Relaxed point defects in Cd5ZnO6 (C2/m)

Each is one defect in a periodic cell, named by the atoms that it adds and removes. Nearby atoms may have rearranged, and its site needn't be the most stable one. Unless it was free, the lattice is the bulk crystal's, which may come from another functional.

One interstitial Si atom (Cd30O36SiZn6, charge +4), loosely relaxed in r2SCAN:
73
Lattice="-6.6338 -4.9304 -5.349 -6.6338 4.9304 -5.349 3.7695 0 -10.6991" pbc="T T T"
Cd -9.445 -0.001 -21.307
Zn -7.586 -0.005 -18.709
O -9.306 0.004 -17.521
O -6.633 -1.561 -17.355
O -6.629 1.562 -17.349
Cd -5.683 -3.256 -16.022
Cd -8.546 -1.571 -15.998
Cd -2.816 -1.626 -16.007
Cd -5.651 -0.001 -15.983
Cd -8.544 1.572 -15.995
Cd -2.819 1.627 -16.007
Cd -5.682 3.261 -16.023
O -1.887 -3.366 -14.65
O -4.604 -1.494 -14.609
O -1.369 -0.006 -14.638
O -4.603 1.497 -14.607
O -1.883 3.362 -14.648
O -7.72 -0.001 -14.546
Cd -3.876 -3.314 -13.362
Cd -6.665 -1.651 -13.356
Cd -6.661 1.652 -13.358
Cd -3.874 3.318 -13.359
Zn -9.51 0 -13.343
Zn -4.017 0.001 -13.22
Cd -1.225 -1.926 -13.146
Cd -1.222 1.914 -13.147
O 0.279 -0.002 -12.554
O -11.276 0.002 -12.161
O -5.77 -3.382 -12.11
O -8.614 -1.606 -12.054
O -8.614 1.601 -12.062
O -5.767 3.378 -12.105
O -3.025 -1.474 -12.036
O -5.693 0 -12.036
O -3.026 1.481 -12.03
Cd -4.834 -1.661 -10.667
Cd -10.449 -1.604 -10.693
Cd -7.662 0.001 -10.721
Cd -10.449 1.606 -10.692
Cd -4.836 1.665 -10.664
Cd -2.064 0 -10.596
O -3.773 -3.371 -9.398
O -0.913 -1.566 -9.424
O -0.915 1.574 -9.428
O -3.772 3.384 -9.388
O -6.71 -1.605 -9.333
O 1.72 0 -9.326
O -6.712 1.607 -9.334
O -9.642 0.001 -9.207
O -4.052 0.001 -9.124
Zn -5.882 0.003 -8.18
Cd -5.644 -3.273 -8.073
Cd -2.829 -1.736 -8.117
Zn -0.008 0 -8.067
Cd -2.828 1.739 -8.119
Cd -5.649 3.276 -8.071
Cd -8.537 -1.64 -7.984
Cd -8.536 1.643 -7.985
O -1.736 0.001 -6.891
O -7.357 0.001 -6.759
O -4.812 -1.768 -6.688
O -4.816 1.77 -6.687
O -7.611 -3.314 -6.64
O -7.611 3.322 -6.642
Cd -3.821 0.004 -6.099
Cd -0.971 -1.622 -5.394
Cd 1.871 0.002 -5.392
Cd -0.971 1.622 -5.392
O -2.872 -1.394 -4.035
O -2.873 1.379 -4.04
O -0.136 0.001 -3.934
Si -3.547 -0.006 -3.501
Zn -1.304 0.006 -2.348
